Relaxed point defects in CaSr4O5 (R-3m)

Each is one defect in a periodic cell, named by the atoms that it adds and removes. Nearby atoms may have rearranged, and its site needn't be the most stable one. Unless it was free, the lattice is the bulk crystal's, which may come from another functional.

O in place of one Sr atom (Ca7O36Sr27, charge -1, atomic moments summing to 0.9 μB), loosely relaxed in r2SCAN+rVV10:
70
Lattice="-7.1657 -6.2057 0 1.7914 -9.3086 0 0 -2.0686 14.654" pbc="T T T"
Ca -5.371 -9.248 0.004
Ca -3.498 -6.206 0.003
Ca -1.79 -3.079 0.028
Ca -3.625 -12.465 0.098
Ca -7.051 -6.177 0.073
Ca 0.086 -6.112 0.068
O -0.215 -8.412 1.099
O -5.347 -11.197 1.213
O -5.198 -5.251 1.219
O -1.79 -11.366 1.332
O -3.547 -8.27 1.34
O -1.734 -5.169 1.344
O 0.008 -2.023 1.341
O 0.742 -7.799 1.971
Sr -3.601 -10.397 2.852
Sr 0.078 -10.33 2.894
Sr -5.388 -7.164 2.851
Sr -1.747 -7.195 2.878
Sr 0.063 -4.193 2.86
Sr -3.648 -4.107 2.855
O -5.336 -9.312 4.339
O -1.745 -9.271 4.308
O -3.571 -6.192 4.325
O -1.768 -3.089 4.323
O -5.351 -15.689 4.471
O -3.421 -12.322 4.467
O -0.136 -6.097 4.473
Sr -3.607 -14.447 5.764
Sr -5.343 -11.422 5.766
Sr -3.557 -8.257 5.814
Sr 0.069 -8.232 5.752
Sr -1.733 -11.325 5.859
Sr -1.828 -5.14 5.872
Sr 0.04 -2.118 5.864
O -5.354 -13.439 7.333
O -3.573 -10.314 7.342
O -5.338 -7.237 7.343
O -1.779 -7.244 7.344
O -1.788 -13.419 7.371
O 0.041 -10.323 7.37
O 0.015 -4.147 7.377
Sr -5.349 -15.505 8.819
Sr -3.572 -12.396 8.81
Sr -5.356 -9.307 8.828
Sr -1.761 -9.295 8.821
Sr -3.577 -6.196 8.821
Sr 0.017 -6.205 8.814
Sr -1.774 -3.087 8.855
O -3.577 -14.47 10.338
O -5.368 -11.379 10.336
O -1.777 -11.365 10.336
O -3.569 -8.258 10.334
O 0.024 -8.274 10.34
O -1.775 -5.171 10.327
O 0.021 -2.053 10.345
Sr -1.782 -13.456 11.82
Sr -5.365 -13.44 11.839
Sr -3.577 -10.326 11.799
Sr -5.352 -7.224 11.842
Sr -1.767 -7.237 11.835
Sr 0.005 -4.123 11.832
Sr 0.013 -10.341 11.871
O -3.582 -12.404 13.277
O -0.005 -12.422 13.318
O -5.37 -9.293 13.3
O -1.786 -9.321 13.3
O -3.548 -6.188 13.305
O 0.004 -6.19 13.319
O -5.374 -15.518 13.382
Ca -1.929 -11.464 14.601

O in place of one Sr atom (Ca7O36Sr27, charge -3, atomic moments summing to 0.9 μB), loosely relaxed in r2SCAN+rVV10:
70
Lattice="-7.1657 -6.2057 0 1.7914 -9.3086 0 0 -2.0686 14.654" pbc="T T T"
Ca -3.486 -6.208 -0.001
Ca -1.774 -3.054 0.01
Ca -5.338 -15.424 0.069
Ca -3.61 -12.446 0.079
Ca 0.104 -6.199 0.072
O -0.101 -8.327 1.088
O -5.35 -11.198 1.178
O -5.196 -5.241 1.171
O -1.776 -11.393 1.275
O -3.522 -8.279 1.286
O -1.716 -5.157 1.294
O 0.012 -1.993 1.282
Sr -3.557 -10.402 2.798
Sr -5.292 -7.208 2.769
Sr -3.586 -4.109 2.823
Sr 0.026 -4.086 2.804
Sr 0.172 -10.108 2.892
Sr -1.494 -7.21 2.868
O 1.158 -7.626 3.96
O -5.3 -9.418 4.293
O -1.797 -9.255 4.337
O -3.615 -6.194 4.314
O -1.82 -3.022 4.307
O -3.331 -12.304 4.397
O -6.974 -6.691 4.427
O -0.317 -5.824 4.458
Sr -3.786 -14.448 5.56
Sr -5.408 -11.591 5.561
Sr -1.759 -11.321 5.823
Sr -3.642 -8.279 5.764
Sr -0.04 -8.283 5.852
Sr -1.969 -5.106 5.863
Sr 0.023 -2.263 5.855
O -5.4 -13.469 7.341
O -3.577 -10.316 7.34
O -5.375 -7.262 7.346
O -1.842 -7.243 7.336
O -1.844 -13.385 7.404
O 0.026 -10.353 7.381
O -0.038 -4.202 7.423
Sr -5.362 -15.531 8.789
Sr -3.621 -12.403 8.761
Sr -5.377 -9.339 8.775
Sr -1.8 -9.298 8.821
Sr -3.615 -6.195 8.784
Sr -0.022 -6.223 8.797
Sr -1.807 -3.101 8.846
O -3.595 -14.479 10.31
O -5.389 -11.383 10.307
O -1.795 -11.362 10.312
O -3.59 -8.265 10.3
O 0.011 -8.291 10.324
O -1.797 -5.174 10.309
O 0.013 -2.059 10.327
Sr -5.364 -13.435 11.817
Sr -1.802 -13.446 11.81
Sr -3.577 -10.336 11.793
Sr 0.006 -10.344 11.843
Sr -5.35 -7.238 11.833
Sr -1.775 -7.226 11.812
Sr 0.007 -4.123 11.82
O -3.58 -12.397 13.235
O 0.004 -12.442 13.246
O -5.356 -9.305 13.241
O -1.791 -9.294 13.226
O -5.345 -15.497 13.298
O -3.542 -6.187 13.266
O 0.008 -6.182 13.26
Ca -1.797 -11.387 14.635
Ca -5.339 -11.338 14.622

O in place of one Ca atom (Ca6O36Sr28, charge -2), loosely relaxed in r2SCAN+rVV10:
70
Lattice="-7.1657 -6.2057 0 1.7914 -9.3086 0 0 -2.0686 14.654" pbc="T T T"
Ca -3.592 -6.209 0.014
Ca -1.728 -3.094 0.004
O 0.674 -8.707 0.825
O -5.339 -11.459 1.339
O -1.741 -11.326 1.347
O -1.785 -5.179 1.348
O -3.638 -8.275 1.364
O -5.124 -5.072 1.442
O 0.026 -2.347 1.431
O -0.389 -8.038 1.618
Sr -5.34 -13.534 2.706
Sr 0.074 -10.328 2.72
Sr -5.482 -7.213 2.668
Sr -3.58 -10.339 2.803
Sr -3.522 -4.069 2.85
Sr -1.98 -7.159 2.947
Sr 0.024 -4.232 2.851
O -5.38 -15.516 4.311
O -3.595 -12.407 4.329
O -5.354 -9.314 4.341
O -1.815 -9.321 4.347
O -3.634 -6.168 4.413
O -0.023 -6.245 4.394
O -1.75 -3.085 4.372
Sr -3.603 -14.475 5.813
Sr -5.37 -11.397 5.809
Sr -1.777 -11.371 5.816
Sr -3.603 -8.283 5.835
Sr -0.004 -8.295 5.805
Sr 0.016 -2.069 5.806
Sr -1.789 -5.166 5.865
O -5.382 -13.458 7.324
O 0.011 -10.364 7.322
O -3.575 -10.348 7.318
O -1.782 -7.253 7.324
O -5.375 -7.242 7.324
O -3.575 -4.142 7.325
O 0.016 -4.14 7.323
Sr -5.376 -15.534 8.847
Sr -3.568 -12.419 8.8
Sr -5.36 -9.313 8.845
Sr -1.762 -9.33 8.842
Sr -3.583 -6.231 8.836
Sr 0.012 -6.209 8.839
Sr -1.768 -3.115 8.858
O -3.596 -14.505 10.247
O -5.345 -11.354 10.266
O -1.753 -11.413 10.274
O -3.552 -8.279 10.306
O 0.003 -8.287 10.308
O -1.768 -5.211 10.296
O 0.024 -2.093 10.332
Sr -1.831 -13.529 11.789
Sr -5.357 -13.384 11.784
Sr -3.483 -10.376 11.81
Sr -1.768 -7.262 11.835
Sr -5.4 -7.303 11.93
Sr 0.017 -4.102 11.928
Sr 0.114 -10.404 11.96
O -5.303 -15.288 13.158
O -0.167 -12.586 13.155
O -5.17 -9.442 13.205
O -3.537 -12.416 13.32
O -1.689 -9.34 13.325
O -3.579 -6.275 13.302
O 0.007 -6.214 13.309
Ca -3.594 -14.545 14.631
Ca -5.361 -11.35 14.641
Ca -1.698 -11.44 14.619
Ca 0.066 -8.316 14.638

O in place of one Ca atom (Ca6O36Sr28, charge -4), loosely relaxed in r2SCAN+rVV10:
70
Lattice="-7.1657 -6.2057 0 1.7914 -9.3086 0 0 -2.0686 14.654" pbc="T T T"
Ca -3.492 -6.148 0.003
Ca -1.241 -9.221 0.185
Ca -1.385 -2.631 0.232
O -5.199 -11.648 1.317
O 0.971 -9.89 1.273
O -3.593 -8.245 1.337
O -5.097 -5.122 1.326
O 0.518 -2.935 1.342
O -1.82 -11.273 1.412
O -0.443 -7.545 1.412
O -1.878 -4.963 1.367
Sr -5.502 -13.881 2.341
Sr -5.761 -7.292 2.405
Sr -3.738 -10.337 2.753
Sr -3.63 -4.073 2.827
Sr -2.069 -7.161 2.915
Sr 0.006 -4.473 2.887
Sr -0.208 -10.404 3.099
O -5.465 -15.562 4.404
O -3.571 -12.346 4.409
O -5.432 -9.366 4.4
O -1.92 -9.261 4.434
O -1.781 -3.164 4.435
O -0.107 -6.28 4.536
O -3.655 -6.108 4.476
Sr -3.68 -14.469 5.728
Sr -5.405 -11.425 5.798
Sr -3.687 -8.25 5.796
Sr -0.047 -8.273 5.84
Sr 0.004 -2.1 5.808
Sr -1.853 -11.385 5.878
Sr -1.851 -5.169 5.9
O -0.02 -10.359 7.334
O -3.607 -10.334 7.339
O -5.411 -7.222 7.336
O -5.402 -13.45 7.351
O -1.832 -13.427 7.361
O -1.831 -7.253 7.363
O 0.004 -4.13 7.357
Sr -5.383 -15.519 8.83
Sr -3.589 -12.408 8.825
Sr -5.364 -9.29 8.845
Sr -1.791 -9.295 8.84
Sr -3.609 -6.208 8.839
Sr -0.005 -6.186 8.833
Sr -1.781 -3.095 8.853
O -3.595 -14.492 10.241
O -1.757 -11.384 10.237
O -5.354 -11.329 10.243
O -3.565 -8.26 10.286
O -0.006 -8.264 10.262
O -1.769 -5.168 10.253
O 0.012 -2.052 10.288
Sr -5.344 -13.384 11.75
Sr -1.778 -13.492 11.827
Sr -3.407 -10.353 11.82
Sr -1.771 -7.161 11.845
Sr 0.096 -10.307 11.925
Sr 0.067 -4.052 11.904
Sr -5.421 -7.297 11.953
O -0.087 -12.451 13.096
O -5.349 -15.283 13.163
O -3.527 -12.478 13.174
O -5.122 -9.437 13.165
O -1.68 -9.215 13.232
O -3.629 -6.268 13.19
O 0.064 -6.115 13.167
Ca -5.087 -11.405 14.52
Ca -3.502 -14.529 14.614
Ca 0.023 -7.999 14.636

O in place of one Ca atom (Ca6O36Sr28, charge -1, atomic moments summing to 0.9 μB), loosely relaxed in r2SCAN+rVV10:
70
Lattice="-7.1657 -6.2057 0 1.7914 -9.3086 0 0 -2.0686 14.654" pbc="T T T"
Ca -3.586 -6.218 0.005
Ca -1.758 -3.095 0.008
O 0.745 -8.763 0.791
O -5.344 -11.441 1.34
O -1.757 -11.338 1.343
O -1.769 -5.199 1.346
O -3.609 -8.284 1.351
O -5.154 -5.067 1.448
O 0.001 -2.327 1.442
O -0.303 -8.096 1.532
Sr -5.451 -7.222 2.699
Sr -5.309 -13.49 2.762
Sr 0.053 -10.377 2.771
Sr -3.576 -10.339 2.822
Sr -1.941 -7.181 2.934
Sr 0.032 -4.233 2.865
Sr -3.517 -4.092 2.857
O -5.376 -15.518 4.289
O -3.589 -12.417 4.326
O -5.355 -9.317 4.334
O -1.788 -9.321 4.326
O -0.009 -6.256 4.363
O -3.613 -6.185 4.383
O -1.756 -3.089 4.362
Sr -3.593 -14.487 5.822
Sr -5.366 -11.398 5.824
Sr -1.778 -11.373 5.825
Sr -3.598 -8.288 5.828
Sr 0.01 -8.295 5.811
Sr 0.022 -2.07 5.814
Sr -1.781 -5.172 5.868
O -5.374 -13.459 7.327
O 0.014 -10.36 7.32
O -3.575 -10.348 7.322
O -1.783 -7.256 7.319
O -5.369 -7.248 7.326
O -3.573 -4.144 7.318
O 0.018 -4.139 7.319
Sr -5.372 -15.534 8.844
Sr -3.566 -12.42 8.797
Sr -5.365 -9.311 8.85
Sr -1.761 -9.327 8.84
Sr -3.58 -6.226 8.833
Sr 0.005 -6.205 8.831
Sr -1.768 -3.116 8.85
O -3.597 -14.503 10.274
O -5.357 -11.358 10.279
O -1.749 -11.411 10.282
O -3.562 -8.273 10.309
O 0.005 -8.286 10.315
O -1.767 -5.199 10.317
O 0.015 -2.085 10.348
Sr -1.837 -13.519 11.772
Sr -5.361 -13.381 11.771
Sr -3.497 -10.368 11.789
Sr -1.779 -7.261 11.82
Sr 0.076 -10.378 11.933
Sr -5.401 -7.303 11.928
Sr 0.026 -4.096 11.915
O -5.346 -15.28 13.191
O -0.192 -12.556 13.193
O -5.172 -9.437 13.217
O -3.556 -12.42 13.323
O -1.708 -9.332 13.344
O -3.581 -6.26 13.309
O -0.003 -6.198 13.315
Ca -3.592 -14.532 14.638
Ca -1.795 -11.46 14.602
Ca -5.366 -11.339 14.635
Ca 0.053 -8.231 14.618

O in place of one Ca atom (Ca6O36Sr28, charge -3, atomic moments summing to 0.9 μB), loosely relaxed in r2SCAN+rVV10:
70
Lattice="-7.1657 -6.2057 0 1.7914 -9.3086 0 0 -2.0686 14.654" pbc="T T T"
Ca -1.644 -9.278 0.028
Ca -3.58 -6.154 0.002
Ca -1.65 -2.925 0.061
O 1.374 -9.678 1.161
O -5.311 -11.495 1.327
O -3.635 -8.278 1.337
O -1.808 -5.123 1.344
O -1.765 -11.303 1.352
O -0.357 -7.938 1.415
O -5.055 -5.01 1.385
O 0.161 -2.578 1.418
Sr -5.405 -13.711 2.503
Sr -5.571 -7.204 2.559
Sr -3.637 -10.358 2.8
Sr -0.042 -10.348 2.863
Sr -1.962 -7.19 2.882
Sr 0.031 -4.332 2.886
Sr -3.524 -4.072 2.861
O -5.402 -15.526 4.382
O -3.569 -12.385 4.363
O -5.374 -9.345 4.365
O -1.84 -9.308 4.368
O -0.049 -6.275 4.44
O -3.638 -6.143 4.416
O -1.751 -3.105 4.412
Sr -3.628 -14.472 5.779
Sr -5.38 -11.416 5.798
Sr -1.805 -11.37 5.837
Sr -3.626 -8.261 5.796
Sr -0.015 -8.288 5.822
Sr 0.026 -2.073 5.806
Sr -1.809 -5.176 5.855
O -5.393 -13.445 7.342
O -1.797 -13.433 7.339
O -0.002 -10.362 7.338
O -3.592 -10.333 7.328
O -5.381 -7.233 7.337
O -1.809 -7.242 7.343
O 0.004 -4.135 7.339
Sr -5.385 -15.514 8.835
Sr -3.585 -12.408 8.805
Sr -5.372 -9.298 8.845
Sr -1.778 -9.301 8.834
Sr -3.604 -6.204 8.835
Sr -0.003 -6.19 8.835
Sr -1.781 -3.103 8.861
O -3.615 -14.486 10.259
O -1.768 -11.385 10.256
O -5.367 -11.341 10.264
O -3.569 -8.254 10.294
O -0.009 -8.263 10.298
O -1.779 -5.181 10.289
O 0.007 -2.056 10.322
Sr -1.837 -13.486 11.796
Sr -5.375 -13.371 11.794
Sr -3.489 -10.351 11.808
Sr -1.789 -7.206 11.84
Sr 0.081 -10.347 11.943
Sr -5.426 -7.282 11.949
Sr 0.02 -4.049 11.93
O -0.178 -12.501 13.142
O -5.355 -15.283 13.188
O -5.166 -9.418 13.187
O -3.559 -12.409 13.286
O -1.729 -9.274 13.267
O -3.606 -6.236 13.257
O -0.006 -6.143 13.262
Ca -3.56 -14.504 14.634
Ca -5.309 -11.375 14.619
Ca -0.017 -8.226 14.65

Sr in place of one O atom (Ca7O34Sr29, charge +2), loosely relaxed in r2SCAN+rVV10:
70
Lattice="-7.1657 -6.2057 0 1.7914 -9.3086 0 0 -2.0686 14.654" pbc="T T T"
Sr -5.343 -13.439 0.467
O -5.311 -11.329 1.33
O -1.697 -11.31 1.335
O -3.579 -8.272 1.304
O -0.049 -8.231 1.318
O -1.898 -5.125 1.325
O 0.012 -2.186 1.326
O -5.365 -5.259 1.351
Sr -3.554 -10.32 2.853
Sr 0.009 -10.332 2.862
Sr -5.371 -7.274 2.859
Sr -1.819 -7.227 2.855
Sr 0.001 -4.153 2.862
Sr -3.598 -4.13 2.862
Sr -5.384 -13.45 3.263
O -5.371 -9.328 4.31
O -1.777 -9.293 4.307
O -3.598 -6.204 4.307
O -1.789 -3.096 4.298
O -5.366 -15.542 4.367
O -3.569 -12.39 4.361
O -0.03 -6.199 4.367
Sr -1.787 -11.373 5.815
Sr -3.584 -8.274 5.817
Sr -1.803 -5.161 5.815
Sr -0.001 -2.074 5.829
Sr -3.544 -14.504 5.881
Sr -5.373 -11.326 5.883
Sr -0.045 -8.296 5.886
O -5.373 -13.447 7.281
O -1.79 -13.435 7.307
O -3.578 -10.331 7.303
O -0.005 -10.343 7.306
O -5.37 -7.244 7.303
O -1.806 -7.237 7.298
O -0.004 -4.134 7.305
Sr -5.377 -15.516 8.787
Sr -3.587 -12.401 8.768
Sr -5.375 -9.295 8.774
Sr -1.802 -9.308 8.779
Sr -3.579 -6.205 8.761
Sr -0.004 -6.212 8.754
Sr -1.782 -3.094 8.751
O -1.789 -5.167 10.242
O -3.586 -14.477 10.282
O -5.383 -11.365 10.263
O -1.798 -11.375 10.266
O -3.582 -8.265 10.273
O 0.006 -8.27 10.283
O -0.004 -2.059 10.294
Sr -5.379 -13.393 11.691
Sr -1.759 -13.431 11.662
Sr -0.039 -10.361 11.698
Sr -3.585 -10.334 11.738
Sr -5.334 -7.251 11.703
Sr -1.808 -7.217 11.672
Sr -0.007 -4.164 11.676
O -0.034 -12.47 13.283
O -3.5 -12.339 13.263
O -5.376 -9.399 13.272
O -1.878 -9.258 13.276
O -3.519 -6.185 13.278
O -0.05 -6.15 13.284
Ca -3.085 -14.144 14.481
Ca -0.49 -8.009 14.51
Ca 0.005 -2.637 14.51
Ca -5.295 -11.46 14.619
Ca -1.755 -11.241 14.613
Ca -3.711 -8.299 14.622
Ca -1.789 -5.176 14.622

Sr in place of one O atom (Ca7O34Sr29, charge +4), loosely relaxed in r2SCAN+rVV10:
70
Lattice="-7.1657 -6.2057 0 1.7914 -9.3086 0 0 -2.0686 14.654" pbc="T T T"
Ca -1.794 -3.107 0.001
Ca -3.052 -12.048 0.073
Ca -0.552 -5.913 0.08
Ca 0.023 -0.64 0.079
O -5.3 -11.569 1.082
O 0.14 -8.114 1.1
O -5.576 -5.14 1.11
O -3.581 -8.275 1.285
O -1.599 -11.224 1.369
O -2.014 -5.082 1.367
O 0.044 -2.314 1.367
Sr -3.562 -10.302 2.888
Sr 0.036 -10.332 2.937
Sr -5.352 -7.269 2.885
Sr -1.833 -7.238 2.88
Sr -0.019 -4.169 2.941
Sr -3.613 -4.106 2.93
Sr -5.375 -13.441 2.972
O -5.336 -15.509 4.303
O -3.603 -12.377 4.304
O -5.374 -9.313 4.283
O -1.784 -9.299 4.284
O -3.587 -6.199 4.287
O -0.018 -6.238 4.306
O -1.795 -3.099 4.298
Sr -5.375 -11.368 5.847
Sr -1.792 -11.365 5.84
Sr -3.588 -8.274 5.837
Sr -1.793 -5.166 5.836
Sr 0 -2.062 5.845
Sr -3.583 -14.479 5.852
Sr -0.002 -8.28 5.854
O -5.374 -13.44 7.322
O -1.79 -13.437 7.314
O -3.584 -10.337 7.317
O -0.003 -10.341 7.325
O -5.373 -7.242 7.316
O -1.798 -7.236 7.308
O 0 -4.133 7.317
Sr -5.371 -15.511 8.794
Sr -3.574 -12.403 8.761
Sr -5.371 -9.312 8.763
Sr -1.802 -9.294 8.76
Sr -3.58 -6.192 8.755
Sr -0.017 -6.202 8.754
Sr -1.785 -3.112 8.754
O -5.372 -11.356 10.314
O -1.812 -11.371 10.311
O -3.57 -8.286 10.317
O -1.795 -5.167 10.299
O -3.615 -14.494 10.377
O 0.031 -8.285 10.374
O -0.004 -2.03 10.377
Sr -5.373 -13.288 11.638
Sr -0.134 -10.414 11.632
Sr -5.243 -7.312 11.628
Sr -1.788 -13.461 11.722
Sr -1.771 -7.219 11.728
Sr -0.025 -4.127 11.729
Sr -3.584 -10.339 11.796
O -3.558 -12.445 13.289
O 0.046 -12.382 13.33
O -5.431 -9.295 13.296
O -1.759 -9.259 13.294
O -0.01 -6.257 13.327
O -3.641 -6.167 13.328
Sr -5.356 -15.526 14.405
Ca -5.293 -11.523 14.636
Ca -1.693 -11.216 14.64
Ca -3.759 -8.262 14.643

Sr in place of one O atom (Ca7O34Sr29, charge -2), loosely relaxed in r2SCAN+rVV10:
70
Lattice="-7.1657 -6.2057 0 1.7914 -9.3086 0 0 -2.0686 14.654" pbc="T T T"
Ca -5.372 -15.511 0.009
Ca -3.58 -6.208 0.001
O -5.37 -11.38 1.312
O -1.783 -11.383 1.307
O -3.578 -8.284 1.304
O 0.006 -8.285 1.32
O -5.366 -5.175 1.321
O -1.785 -5.171 1.304
O 0.002 -2.075 1.304
Sr -3.576 -10.353 2.814
Sr 0.002 -10.359 2.828
Sr -5.372 -7.25 2.81
Sr -1.784 -7.244 2.811
Sr -3.565 -4.141 2.823
Sr 0.001 -4.134 2.823
Sr -5.371 -13.449 2.881
O -5.368 -15.567 4.238
O -3.534 -12.405 4.235
O -0.042 -6.18 4.215
O -5.365 -9.286 4.275
O -1.806 -9.337 4.279
O -3.549 -6.225 4.275
O -1.781 -3.112 4.3
Sr -3.471 -14.554 5.737
Sr -0.087 -8.337 5.75
Sr -1.822 -11.434 5.848
Sr -5.368 -11.268 5.751
Sr -3.576 -8.284 5.833
Sr -1.722 -5.189 5.848
Sr -0.012 -2.02 5.847
Sr -5.36 -13.45 7.322
O -0.06 -10.417 7.324
O -3.516 -10.28 7.327
O -5.344 -7.319 7.31
O -1.868 -7.223 7.326
O -3.501 -4.161 7.326
O -0.025 -4.066 7.342
Sr -5.354 -9.366 8.802
Sr -1.754 -9.26 8.8
Sr -3.647 -6.195 8.803
Sr -1.792 -3.103 8.822
Sr -5.376 -15.631 8.9
Sr -3.49 -12.358 8.903
Sr -0.103 -6.143 8.913
O -3.586 -8.272 10.35
O -3.535 -14.514 10.435
O -1.77 -11.356 10.371
O -5.375 -11.332 10.412
O -0.044 -8.291 10.415
O -1.817 -5.161 10.375
O 0 -2.1 10.374
Sr -5.371 -13.451 11.767
Sr -1.792 -13.45 11.838
Sr -3.577 -10.334 11.821
Sr 0.002 -10.343 11.834
Sr -5.368 -7.252 11.826
Sr -1.802 -7.245 11.827
Sr 0.004 -4.134 11.84
O -5.371 -15.52 13.337
O -3.581 -12.409 13.329
O 0.002 -12.41 13.346
O -5.368 -9.31 13.344
O -1.793 -9.311 13.342
O -3.583 -6.214 13.345
O -0.001 -6.21 13.328
Ca -5.369 -11.388 14.639
Ca -1.787 -5.178 14.647
Ca -3.588 -14.486 14.652
Ca -1.788 -11.381 14.652
Ca 0.013 -8.276 14.651

Sr in place of one O atom (Ca7O34Sr29, charge +3, atomic moments summing to 0.3 μB), loosely relaxed in r2SCAN+rVV10:
70
Lattice="-7.1657 -6.2057 0 1.7914 -9.3086 0 0 -2.0686 14.654" pbc="T T T"
Sr -5.353 -13.461 0.17
O -5.269 -11.438 1.23
O 0.01 -8.158 1.248
O -3.58 -8.276 1.291
O -5.468 -5.244 1.265
O -1.957 -5.104 1.348
O 0.03 -2.255 1.348
O -1.647 -11.263 1.352
Sr -3.564 -10.311 2.874
Sr 0.021 -10.326 2.897
Sr -5.357 -7.274 2.877
Sr -1.828 -7.239 2.87
Sr -0.002 -4.163 2.896
Sr -3.613 -4.121 2.89
Sr -5.375 -13.444 3.123
O -5.353 -15.521 4.333
O -3.587 -12.386 4.337
O -5.375 -9.326 4.3
O -1.78 -9.298 4.299
O -3.592 -6.197 4.297
O -0.019 -6.219 4.334
O -1.791 -3.101 4.287
Sr -1.785 -11.372 5.828
Sr -3.588 -8.271 5.828
Sr -1.797 -5.163 5.824
Sr -0.004 -2.067 5.832
Sr -3.563 -14.493 5.866
Sr -5.376 -11.35 5.868
Sr -0.02 -8.287 5.868
O -5.37 -13.445 7.303
O -1.79 -13.438 7.307
O -3.58 -10.333 7.304
O -0.002 -10.338 7.311
O -5.376 -7.243 7.307
O -1.8 -7.237 7.299
O -0.003 -4.132 7.307
Sr -1.786 -3.097 8.747
Sr -5.376 -15.511 8.791
Sr -3.578 -12.399 8.765
Sr -5.374 -9.305 8.767
Sr -1.803 -9.304 8.769
Sr -3.581 -6.2 8.753
Sr -0.005 -6.207 8.751
O -3.587 -14.478 10.313
O -5.375 -11.369 10.287
O -1.794 -11.367 10.291
O -3.586 -8.267 10.291
O 0.002 -8.267 10.316
O -1.793 -5.167 10.266
O -0.003 -2.058 10.317
Sr -5.375 -13.362 11.661
Sr -1.77 -13.438 11.684
Sr -0.063 -10.376 11.665
Sr -5.308 -7.268 11.667
Sr -1.804 -7.216 11.691
Sr -0.012 -4.152 11.688
Sr -3.584 -10.332 11.753
O -3.527 -12.376 13.275
O 0.009 -12.427 13.309
O -5.394 -9.354 13.285
O -1.825 -9.26 13.284
O -3.586 -6.172 13.312
O -0.033 -6.2 13.308
Ca -3.06 -14.099 14.6
Ca -5.286 -11.488 14.627
Ca -1.729 -11.225 14.626
Ca -3.729 -8.29 14.629
Ca -0.549 -7.988 14.611
Ca -1.798 -5.176 14.641
Ca 0.029 -2.709 14.611

Sr in place of one O atom (Ca7O34Sr29, charge -1, atomic moments summing to 0.5 μB), loosely relaxed in r2SCAN+rVV10:
70
Lattice="-7.1657 -6.2057 0 1.7914 -9.3086 0 0 -2.0686 14.654" pbc="T T T"
Ca -5.372 -15.511 0.008
Ca -3.589 -12.418 -0.001
Ca -3.58 -6.209 0.004
O -5.369 -11.378 1.319
O -1.785 -11.386 1.309
O -3.574 -8.283 1.308
O 0.006 -8.281 1.326
O -5.365 -5.177 1.322
O -1.782 -5.172 1.312
O 0.005 -2.081 1.307
Sr 0.007 -10.367 2.806
Sr -3.569 -10.347 2.802
Sr -5.369 -7.253 2.803
Sr -1.794 -7.237 2.796
Sr -3.568 -4.142 2.816
Sr -0.008 -4.133 2.806
Sr -5.36 -13.451 2.859
O -5.372 -15.557 4.239
O -3.534 -12.398 4.248
O -5.372 -9.297 4.28
O -1.795 -9.332 4.282
O -3.55 -6.23 4.289
O -0.011 -6.196 4.253
O -1.78 -3.115 4.307
Sr -3.47 -14.562 5.734
Sr -5.38 -11.235 5.717
Sr -0.115 -8.342 5.708
Sr -1.817 -11.434 5.835
Sr -3.578 -8.286 5.819
Sr -1.724 -5.192 5.843
Sr -0.01 -2.012 5.834
Sr -5.368 -13.453 7.325
O -3.556 -10.359 7.321
O -0.021 -10.334 7.328
O -5.337 -7.327 7.312
O -1.872 -7.244 7.326
O -3.497 -4.144 7.323
O -0.027 -4.06 7.339
Sr -5.356 -9.374 8.818
Sr -1.76 -9.262 8.818
Sr -3.642 -6.191 8.809
Sr -1.79 -3.101 8.827
Sr -5.362 -15.665 8.931
Sr -3.458 -12.35 8.941
Sr -0.108 -6.133 8.917
O -3.587 -8.268 10.342
O -3.567 -14.496 10.396
O -1.779 -11.364 10.369
O -5.37 -11.344 10.41
O -0.041 -8.298 10.402
O -1.816 -5.153 10.364
O 0.003 -2.089 10.369
Sr -5.383 -13.449 11.792
Sr -3.582 -10.325 11.841
Sr -0.007 -10.347 11.848
Sr -5.36 -7.252 11.843
Sr -1.8 -7.245 11.833
Sr 0.005 -4.131 11.847
Sr -1.783 -13.459 11.855
O -5.372 -15.521 13.33
O -3.58 -12.412 13.323
O -0.002 -12.412 13.341
O -5.371 -9.304 13.342
O -1.791 -9.308 13.341
O -3.585 -6.214 13.338
O -0.004 -6.208 13.327
Ca -5.369 -11.389 14.64
Ca -1.788 -5.177 14.646
Ca -1.787 -11.38 14.652
Ca 0.014 -8.275 14.651

Ca in place of one O atom (Ca8O34Sr28, charge +2), loosely relaxed in r2SCAN+rVV10:
70
Lattice="-7.1657 -6.2057 0 1.7914 -9.3086 0 0 -2.0686 14.654" pbc="T T T"
Ca -5.369 -13.442 0.487
O -5.312 -11.423 1.289
O -1.703 -11.305 1.326
O -3.58 -8.273 1.306
O 0.016 -8.192 1.288
O -5.453 -5.204 1.296
O -1.895 -5.131 1.325
O 0.022 -2.181 1.323
Sr -3.562 -10.324 2.845
Sr -5.367 -7.266 2.847
Sr -1.815 -7.229 2.847
Sr -3.597 -4.125 2.849
Sr 0.017 -10.332 2.853
Sr -0.003 -4.154 2.855
Sr -5.374 -13.442 3.224
O -5.374 -9.325 4.292
O -1.776 -9.3 4.293
O -3.596 -6.195 4.295
O -1.793 -3.098 4.288
O -5.363 -15.536 4.352
O -3.563 -12.39 4.355
O -0.025 -6.199 4.359
Sr -1.789 -11.368 5.822
Sr -3.584 -8.276 5.804
Sr -1.798 -5.163 5.815
Sr 0.004 -2.07 5.816
Sr -3.552 -14.5 5.879
Sr -5.367 -11.33 5.875
Sr -0.036 -8.297 5.876
O -5.375 -13.443 7.285
O -3.579 -10.327 7.306
O 0.004 -10.346 7.305
O -5.368 -7.249 7.301
O -1.806 -7.24 7.293
O -3.577 -4.129 7.303
O -0.001 -4.13 7.302
Sr -5.373 -15.512 8.792
Sr -3.582 -12.406 8.773
Sr -5.374 -9.296 8.789
Sr -1.794 -9.311 8.783
Sr -3.579 -6.203 8.771
Sr -0.005 -6.21 8.761
Sr -1.784 -3.099 8.766
O -3.589 -14.481 10.297
O -5.379 -11.377 10.273
O -1.794 -11.373 10.278
O -3.579 -8.268 10.281
O 0.011 -8.271 10.3
O -1.787 -5.171 10.257
O -0.003 -2.051 10.306
Sr -5.37 -13.4 11.719
Sr -1.764 -13.433 11.685
Sr -0.038 -10.363 11.723
Sr -3.586 -10.34 11.747
Sr -5.331 -7.251 11.72
Sr -1.81 -7.22 11.691
Sr 0 -4.162 11.69
O -0.019 -12.465 13.288
O -3.498 -12.351 13.278
O -5.37 -9.401 13.28
O -1.882 -9.259 13.281
O -3.524 -6.185 13.286
O -0.044 -6.158 13.287
Ca -3.141 -14.187 14.512
Ca -0.463 -8.029 14.518
Ca 0.022 -2.589 14.526
Ca -5.301 -11.467 14.613
Ca -1.743 -11.253 14.611
Ca -3.706 -8.288 14.615
Ca -1.791 -5.171 14.619
